Relaxed structures from a DFT study of these cases:
- Mo(CO)6 adsorbed on a full inhibitor layer of 2,2,6,6-tetramethyl-3,5-heptanedione (enol) (bound by Hthd → C11H19O2* + ½ H2; 1.3 per nm²) on bare W(110)
- the reaction Mo(CO)6 → Mo(CO)5* + CO* at a full inhibitor layer of 2,2,6,6-tetramethyl-3,5-heptanedione (enol) (bound by Hthd → C11H19O2* + ½ H2; 1.3 per nm²) on bare W(110)
- the reaction Mo(CO)6 → Mo(CO)6* (between the inhibitors) at a full inhibitor layer of 2,2,6,6-tetramethyl-3,5-heptanedione (enol) (bound by Hthd → C11H19O2* + ½ H2; 1.3 per nm²) on bare W(110)
- Mo(CO)6 adsorbed on a full inhibitor layer of 2,2,6,6-tetramethyl-3,5-heptanedione (enol) (bound by Hthd → C11H19O2* + ½ H2; 1.3 per nm²), less one molecule per cell, on bare W(110)
- the reaction Mo(CO)6 → Mo(CO)5* + CO* at a full inhibitor layer of 2,2,6,6-tetramethyl-3,5-heptanedione (enol) (bound by Hthd → C11H19O2* + ½ H2; 1.3 per nm²), less one molecule per cell, on bare W(110)

They can include metastable forms and reference structures, such as a clean host or a free molecule. Learned potentials proposed many of the starting structures, and made any amorphous part.

A slab (C17H19MoO8W84), relaxed in r2SCAN+rVV10 with the first 42 atoms held:
129
Lattice="12.9382 0 0 -5.9863 11.47 0 0 0 25" pbc="T T F"
W 3.862 0.273 6
W 11.586 0.819 6
W 6.373 1.365 6
W 1.159 1.912 6
W 8.883 2.458 6
W 3.669 3.004 6
W -1.545 3.55 6
W 6.179 4.096 6
W 0.965 4.643 6
W 8.69 5.189 6
W 3.476 5.735 6
W -1.738 6.281 6
W 5.986 6.827 6
W 0.772 7.374 6
W 8.497 7.92 6
W 3.283 8.466 6
W -1.931 9.012 6
W 5.793 9.558 6
W 0.579 10.104 6
W -4.635 10.651 6
W 3.09 11.197 6
W 0 0 8.235
W 7.724 0.546 8.235
W 2.51 1.092 8.235
W 10.235 1.639 8.235
W 5.021 2.185 8.235
W -0.193 2.731 8.235
W 7.531 3.277 8.235
W 2.317 3.823 8.235
W 10.042 4.37 8.235
W 4.828 4.916 8.235
W -0.386 5.462 8.235
W 7.338 6.008 8.235
W 2.124 6.554 8.235
W -3.09 7.101 8.235
W 4.635 7.647 8.235
W -0.579 8.193 8.235
W 7.145 8.739 8.235
W 1.931 9.285 8.235
W -3.283 9.832 8.235
W 4.441 10.378 8.235
W -0.772 10.924 8.235
W 3.857 0.264 10.448
W 3.522 5.718 10.431
W -1.943 9.031 10.419
W 11.569 0.816 10.5
W 6.368 1.373 10.455
W 1.146 1.914 10.509
W 8.884 2.45 10.483
W 3.679 3.005 10.486
W -1.535 3.568 10.475
W 6.202 4.087 10.464
W 0.971 4.651 10.49
W 8.702 5.193 10.46
W -1.724 6.289 10.501
W 5.995 6.807 10.453
W 0.77 7.378 10.464
W 8.51 7.942 10.479
W 3.277 8.471 10.484
W 5.795 9.549 10.467
W 0.569 10.111 10.465
W -4.65 10.682 10.533
W 3.071 11.182 10.495
W 10.246 1.72 12.608
W 5.035 2.187 12.611
W 7.551 3.302 12.607
W 10.058 4.38 12.634
W 7.377 6.013 12.586
W 2.199 6.48 12.617
W -3.134 7.082 12.608
W 4.691 7.683 12.647
W -0.633 8.251 12.649
W 7.084 8.729 12.639
W -0.767 10.93 12.571
W 7.686 0.56 12.708
W 2.619 1.096 12.729
W -0.172 2.767 12.699
W 2.35 3.853 12.652
W 4.863 4.918 12.747
W -0.395 5.47 12.731
W 1.811 9.28 12.703
W -3.239 9.828 12.741
W 6.856 11.431 12.746
W 4.34 10.403 12.776
C 1.018 7.485 13.941
C 9.36 0.004 14.135
O 0.624 1.307 14.159
O 7.453 10.007 14.245
C 4.19 6.446 14.305
O -0.217 7.057 14.366
H 2.924 3.759 14.687
C -4.135 9.946 14.742
C -3.511 11.284 14.737
O 8.613 0.71 14.828
C 1.922 1.176 14.768
O 4.65 5.377 14.821
Mo 3.001 8.178 14.908
H 1.105 3.846 15.032
H 8.591 7.129 15.133
H -2.559 11.281 15.255
C 2.093 3.585 15.418
H -2.109 8.113 15.461
H 4.33 1.974 15.75
H 7.122 7.932 15.714
C 1.7 9.488 15.754
C 2.165 2.148 15.918
C 8.183 7.779 15.919
C -3.978 9.09 16.014
C 4.463 9.08 15.968
H 2.323 4.292 16.214
C -2.506 8.752 16.253
H -1.87 9.639 16.317
O 0.946 10.141 16.318
C 2.535 6.998 16.449
C 3.552 1.925 16.522
H 0.081 2.15 16.555
O 5.218 9.621 16.643
H 8.273 7.235 16.862
H 3.633 0.965 17.034
C 1.071 1.989 16.988
H 7.45 10.297 17.028
H 3.759 2.71 17.25
H -2.411 8.216 17.2
C -4.498 9.888 17.219
H 1.09 1.002 17.441
O 2.284 6.344 17.359
H -3.814 10.704 17.454
H 1.222 2.731 17.775
H -4.56 9.244 18.099
